Relaxed structures: P63/mmc LiO(0001) on R3m MoS2(0001)

2 cells of LiO(0001) on 2 of MoS2(0001), with [2-1-10] along [1-210]; the film is strained by +2.5% and +2.5% in the plane and −0.1% along its normal. The learned potential PET-MAD placed the film on the substrate, for up to three pairs of terminations. DFT then relaxed up to 6 Å on each side of the interface, with the rest of the substrate held and the rest of the film rigid, and the same atoms of each slab alone.

The interface (20 Li, 8 Mo, 20 O and 16 S atoms), relaxed in r2SCAN+rVV10:
64
Lattice="3.1776 0 0 0 5.5037 0 0 0 56" pbc="T T F"
S 1.587 0.926 7.218
S 3.175 3.678 7.218
Mo 3.175 0.008 8.773
Mo 1.586 2.76 8.773
S 1.587 0.927 10.327
S 3.176 3.679 10.327
S 0 0 13.362
S 1.589 2.752 13.362
Mo 0 1.835 14.916
Mo 1.589 4.586 14.916
S 0 0 16.471
S 1.589 2.752 16.471
S 0 1.835 19.564
S 1.589 4.586 19.564
Mo 1.589 0.917 21.119
Mo 0 3.669 21.119
S 0 1.835 22.674
S 1.589 4.586 22.674
S 1.58 0.913 25.701
S 3.168 3.667 25.704
Mo 3.168 0.003 27.258
Mo 1.579 2.743 27.253
S 1.58 0.907 28.816
S 3.168 3.673 28.806
Li 1.568 2.769 30.936
O 3.157 1.885 31.575
O 1.567 4.48 31.697
Li 1.567 0.775 32.21
Li 3.156 3.757 32.446
O 3.155 1.851 33.095
O 1.567 4.559 33.217
Li 1.565 2.724 34.24
Li 3.154 0.018 34.267
O 1.565 0.911 35.389
O 3.154 3.66 35.395
Li 3.154 1.826 36.148
Li 1.565 4.578 36.148
O 1.565 0.911 36.919
O 3.154 3.662 36.919
Li 1.564 2.744 38.035
Li 3.153 5.496 38.035
O 3.154 1.827 39.153
O 1.565 4.579 39.153
Li 1.565 0.909 39.924
Li 3.153 3.661 39.924
O 3.153 1.825 40.695
O 1.565 4.577 40.695
Li 1.566 2.743 41.813
Li 3.154 5.495 41.813
O 1.565 0.908 42.928
O 3.154 3.66 42.928
Li 3.154 1.826 43.699
Li 1.565 4.578 43.699
O 1.565 0.911 44.47
O 3.154 3.662 44.47
Li 1.558 2.763 45.557
Li 3.149 5.484 45.589
O 3.153 1.804 46.596
O 1.566 4.62 46.757
Li 1.566 1.021 47.367
Li 3.15 3.521 47.617
O 3.156 1.721 48.121
O 1.57 4.627 48.285
Li 3.158 0.011 48.813

The strained slab of P63/mmc LiO(0001) alone (20 Li and 20 O atoms), relaxed in r2SCAN+rVV10:
40
Lattice="3.1776 0 0 0 5.5037 0 0 0 32" pbc="T T F"
Li 1.564 2.755 7.082
O 3.153 1.861 7.603
O 1.563 4.466 7.788
Li 1.563 0.758 8.296
Li 3.152 3.774 8.552
O 3.151 1.867 9.13
O 1.562 4.565 9.31
Li 1.561 2.734 10.329
Li 3.151 0.016 10.359
O 1.561 0.912 11.456
O 3.15 3.658 11.461
Li 3.149 1.825 12.218
Li 1.56 4.577 12.218
O 1.561 0.909 12.988
O 3.15 3.661 12.988
Li 1.56 2.743 14.104
Li 3.148 5.494 14.104
O 3.149 1.825 15.223
O 1.56 4.577 15.223
Li 1.56 0.908 15.993
Li 3.149 3.66 15.993
O 3.149 1.823 16.765
O 1.56 4.575 16.765
Li 1.561 2.742 17.882
Li 3.15 5.494 17.882
O 1.56 0.907 18.997
O 3.149 3.659 18.997
Li 3.149 1.825 19.769
Li 1.56 4.577 19.769
O 1.561 0.909 20.539
O 3.15 3.661 20.539
Li 1.554 2.761 21.626
Li 3.144 5.483 21.658
O 3.148 1.803 22.665
O 1.561 4.618 22.826
Li 1.561 1.02 23.437
Li 3.146 3.52 23.687
O 3.151 1.72 24.19
O 1.566 4.625 24.355
Li 3.153 0.01 24.883
